Relaxed structures: AlP0.3125Sb0.6875/In0.9375Al0.0625P on InP(110)

Each layer is strained to the substrate's lattice, and an alloy is one quasirandom cell.

Bulk AlP0.3125Sb0.6875, strained in its (110) plane (16 Al, 5 P and 11 Sb atoms), relaxed in r2SCAN+rVV10:
32
Lattice="8.3226 0 0 0 11.77 0 0 0 8.4556" pbc="T T T"
Al 4.179 0.042 1.06
P 2.082 4.424 1.128
P 6.243 4.405 1.103
Al 8.314 5.646 1.08
Sb 2.064 10.282 1.114
Sb 6.26 10.287 1.119
Al 8.3 0.156 1.235
Al 4.18 5.734 1.205
Al 1.937 2.97 3.034
Sb 4.176 1.596 3.147
P 8.288 1.616 3.138
P 4.196 7.193 3.141
Sb 8.311 7.246 3.149
Al 6.088 8.652 3.149
Al 6.362 3.078 3.154
Al 2.253 8.619 3.169
Al 0.002 0.19 5.091
Al 4.309 5.836 5.124
P 6.231 4.391 5.231
Sb 2.067 10.29 5.219
Sb 6.255 10.299 5.22
Al 4.157 0.085 5.282
Sb 2.085 4.401 5.254
Al 8.164 5.754 5.275
Sb 4.19 1.596 7.424
Sb 8.299 1.571 7.415
Al 6.237 3.225 7.405
Sb 4.187 7.225 7.414
Sb 8.299 7.217 7.43
Al 2.062 8.796 7.391
Al 6.263 8.837 7.413
Al 2.09 3.122 7.575

A superlattice of the two layers (34 Al, 30 In, 42 P and 22 Sb atoms), relaxed in r2SCAN:
128
Lattice="8.3226 0 0 0 11.77 0 0 0 33.4238" pbc="T T T"
Al 4.191 0.132 0.908
Al 8.299 5.823 0.934
Sb 6.256 10.313 0.958
P 2.072 4.58 1.085
Al 4.19 5.889 1.118
Al 8.286 0.232 1.168
P 6.252 4.545 1.176
Sb 2.074 10.399 1.164
Sb 4.186 1.697 3.019
Al 1.937 3.094 2.971
P 8.284 1.719 3.069
P 4.203 7.309 3.093
Sb 8.309 7.365 3.066
Al 6.085 8.786 3.086
Al 6.366 3.2 3.173
Al 2.26 8.721 3.187
Al 0.006 0.302 5.024
Al 4.311 5.946 5.069
Al 4.153 0.209 5.186
Sb 2.09 4.502 5.205
P 6.233 4.506 5.224
Al 8.171 5.866 5.199
Sb 2.068 10.407 5.214
Sb 6.253 10.422 5.164
Sb 8.3 1.675 7.345
Sb 4.188 7.345 7.35
Sb 4.191 1.696 7.353
Al 6.239 3.327 7.37
Sb 8.3 7.334 7.36
Al 2.063 8.913 7.38
Al 6.264 8.958 7.367
Al 2.091 3.223 7.525
Al 4.181 0.149 9.457
P 2.083 4.537 9.522
P 6.244 4.52 9.499
Al 8.314 5.76 9.469
Al 8.301 0.26 9.611
Al 4.181 5.845 9.582
Sb 2.067 10.388 9.562
Sb 6.259 10.386 9.556
Al 1.939 3.094 11.436
Sb 4.177 1.713 11.544
P 8.291 1.734 11.492
Al 6.365 3.192 11.537
P 4.196 7.291 11.518
Sb 8.314 7.334 11.56
Al 2.254 8.708 11.61
Al 6.091 8.744 11.599
Al 0 0.256 13.391
Al 4.31 5.946 13.496
P 6.236 4.5 13.613
Al 4.158 0.16 13.653
Sb 2.086 4.504 13.684
Al 8.167 5.876 13.717
Sb 2.062 10.382 13.654
Sb 6.26 10.385 13.684
Sb 8.294 1.593 15.686
Al 6.239 3.233 15.708
Sb 4.191 7.433 15.704
Sb 4.193 1.607 15.829
Sb 8.293 7.423 15.838
Al 2.08 3.111 15.943
Al 2.072 8.974 15.904
Al 6.249 9.029 15.987
P 6.245 4.306 17.84
P 2.08 10.21 17.909
In 8.315 11.692 17.949
P 2.079 4.309 17.968
In 4.169 5.778 17.969
P 6.242 10.212 18.011
In 4.167 11.679 18.027
In 8.315 5.765 18.053
In 6.24 2.821 19.949
P 4.158 7.251 20.041
In 2.08 8.723 19.992
P 8.319 1.349 20.061
P 4.164 1.353 20.107
In 2.082 2.828 20.059
P 0.004 7.257 20.09
In 6.242 8.707 20.081
P 2.08 4.346 22.127
P 6.241 4.302 22.052
In 4.181 5.805 22.141
P 2.08 10.185 22.083
In 8.3 11.628 22.145
In 8.301 5.799 22.164
P 6.242 10.096 22.24
In 4.183 11.622 22.166
P 4.161 1.373 24.197
P 8.321 1.368 24.198
In 2.08 2.841 24.181
In 6.241 2.841 24.15
P 4.266 7.332 24.2
P 8.215 7.336 24.202
In 2.079 8.705 24.158
Al 6.241 8.709 24.191
P 6.242 10.108 26.132
In 8.305 5.79 26.24
P 2.08 10.192 26.223
In 4.181 11.627 26.235
P 2.08 4.324 26.253
P 6.241 4.292 26.252
In 4.178 5.796 26.26
In 8.301 11.633 26.259
P 4.171 1.312 28.327
In 2.08 2.8 28.32
In 6.239 2.801 28.33
P -0.001 7.265 28.306
In 2.08 8.731 28.298
In 6.241 8.729 28.285
P 8.31 1.308 28.379
P 4.161 7.259 28.351
P 2.08 4.331 30.37
P 6.241 4.299 30.394
In 4.176 5.786 30.435
In 8.307 5.775 30.356
P 2.077 10.179 30.391
In 4.18 11.629 30.431
P 6.241 10.083 30.46
In 8.301 11.639 30.515
Al 6.249 8.613 32.344
P 4.158 1.466 32.425
P 8.221 7.236 32.442
In 2.066 8.653 32.424
In 2.081 2.952 32.502
P 0.003 1.449 32.571
In 6.24 2.941 32.554
P 4.256 7.249 32.554
